Relaxed crystal structures

Sn(SeO3)2 (Pa-3), relaxed in r2SCAN+rVV10:
{"group": "Pa-3", "cell": {"a": 8.153}, "sites": [["Sn", "4a", 0, 0, 0], ["Se", "8c", 0.3367, 0.3367, 0.3367], ["O", "24d", 0.2476, 0.0292, -0.0294]]}

Ge(SeO3)2 (Pa-3), relaxed in r2SCAN+rVV10:
{"group": "Pa-3", "cell": {"a": 7.747}, "sites": [["Ge", "4a", 0, 0, 0], ["Se", "8c", 0.3317, 0.3317, 0.3317], ["O", "24d", 0.2402, 0.0265, -0.0253]]}

Ge(SeO3)(TeO3) (P213), relaxed in r2SCAN+rVV10:
{"group": "P2_13", "cell": {"a": 7.87}, "sites": [["Ge", "4a", 0.9944, 0.9944, 0.9944], ["Se", "4a", 0.334, 0.334, 0.334], ["Te", "4a", 0.6803, 0.6803, 0.6803], ["O", "12b", 0.7554, 0.9653, 0.0164], ["O", "12b", 0.2291, 0.0154, 0.9675]]}

Ge(SO3)(SeO3) (P213), relaxed in r2SCAN+rVV10:
{"group": "P2_13", "cell": {"a": 7.641}, "sites": [["Ge", "4a", 0.0053, 0.0053, 0.0053], ["Se", "4a", 0.3285, 0.3285, 0.3285], ["S", "4a", 0.6586, 0.6586, 0.6586], ["O", "12b", 0.7642, 0.9786, 0.0337], ["O", "12b", 0.2496, 0.0407, 0.9792]]}

Ge2(SO3)(SeO3)3 (R-3), relaxed in r2SCAN+rVV10:
{"group": "R-3", "cell": {"a": 10.834, "c": 13.455}, "sites": [["Ge", "3a", 0, 0, 0], ["Ge", "9e", 0.5, 0, 0], ["S", "6c", 0, 0, 0.3409], ["Se", "18f", 0.4463, 0.0532, 0.2217], ["O", "18f", 0.1609, 0.1062, 0.0808], ["O", "18f", 0.0242, 0.7552, 0.2363], ["O", "18f", 0.8527, 0.9285, 0.3937], ["O", "18f", 0.3249, 0.3868, 0.4135]]}

SnGe3(SeO3)8 (R-3), relaxed in r2SCAN+rVV10:
{"group": "R-3", "cell": {"a": 11.103, "c": 13.579}, "sites": [["Sn", "3a", 0, 0, 0], ["Ge", "9e", 0.5, 0, 0], ["Se", "6c", 0, 0, 0.3288], ["Se", "18f", 0.4343, 0.0441, 0.2174], ["O", "18f", 0.1696, 0.1193, 0.086], ["O", "18f", 0.023, 0.7489, 0.24], ["O", "18f", 0.8457, 0.9246, 0.392], ["O", "18f", 0.318, 0.3878, 0.4188]]}

SnGe3(SeO3)8 (P-1), relaxed in r2SCAN+rVV10:
{"group": "P-1", "cell": {"a": 10.235, "b": 6.816, "c": 7.37, "alpha": 90.22, "beta": 91.07, "gamma": 90.75}, "sites": [["Sn", "1a", 0, 0, 0], ["Ge", "1d", 0.5, 0, 0], ["Ge", "2i", 0.254, 0.4987, 0.5012], ["Se", "2i", 0.2655, 0.1826, 0.1985], ["Se", "2i", 0.7522, 0.1822, 0.2023], ["Se", "2i", 0.5083, 0.3233, 0.6994], ["Se", "2i", 1.0059, 0.3285, 0.6861], ["O", "2i", 0.1624, 0.1764, 0.0118], ["O", "2i", 0.6516, 0.1594, 0.0121], ["O", "2i", 0.4002, 0.3338, 0.5164], ["O", "2i", 0.8969, 0.3422, 0.5045], ["O", "2i", 0.4082, 0.2211, 0.0863], ["O", "2i", 0.8932, 0.2318, 0.0914], ["O", "2i", 0.6464, 0.2812, 0.5783], ["O", "2i", 0.147, 0.2837, 0.5721], ["O", "2i", 0.2359, 0.4221, 0.2567], ["O", "2i", 0.7177, 0.421, 0.2568], ["O", "2i", 0.4763, 0.084, 0.7577], ["O", "2i", 0.9718, 0.0902, 0.7387]]}

SnGe3(SeO3)8 (P21/c), relaxed in r2SCAN+rVV10:
{"group": "P2_1/c", "cell": {"a": 15.77, "b": 7.824, "c": 7.839, "beta": 89.94}, "sites": [["Sn", "2a", 0, 0, 0], ["Ge", "2b", 0.5, 0, 0], ["Ge", "4e", 0.2585, 0.4994, 0.0004], ["Se", "4e", 0.1776, 0.3253, 0.324], ["Se", "4e", 0.6614, 0.3309, 0.3312], ["Se", "4e", 0.4183, 0.1689, 0.6672], ["Se", "4e", 0.9079, 0.1565, 0.6575], ["O", "4e", 0.1274, 0.0378, 0.9589], ["O", "4e", 0.9779, 0.2552, 0.0168], ["O", "4e", 0.0242, 0.9883, 0.2546], ["O", "4e", 0.6179, 0.0258, 0.972], ["O", "4e", 0.4894, 0.2381, 0.03], ["O", "4e", 0.5132, 0.9717, 0.2379], ["O", "4e", 0.3763, 0.473, 0.0229], ["O", "4e", 0.2471, 0.2613, 0.9684], ["O", "4e", 0.2682, 0.5303, 0.7623], ["O", "4e", 0.8601, 0.4807, 0.0167], ["O", "4e", 0.7312, 0.2618, 0.9707], ["O", "4e", 0.7524, 0.5309, 0.7625]]}
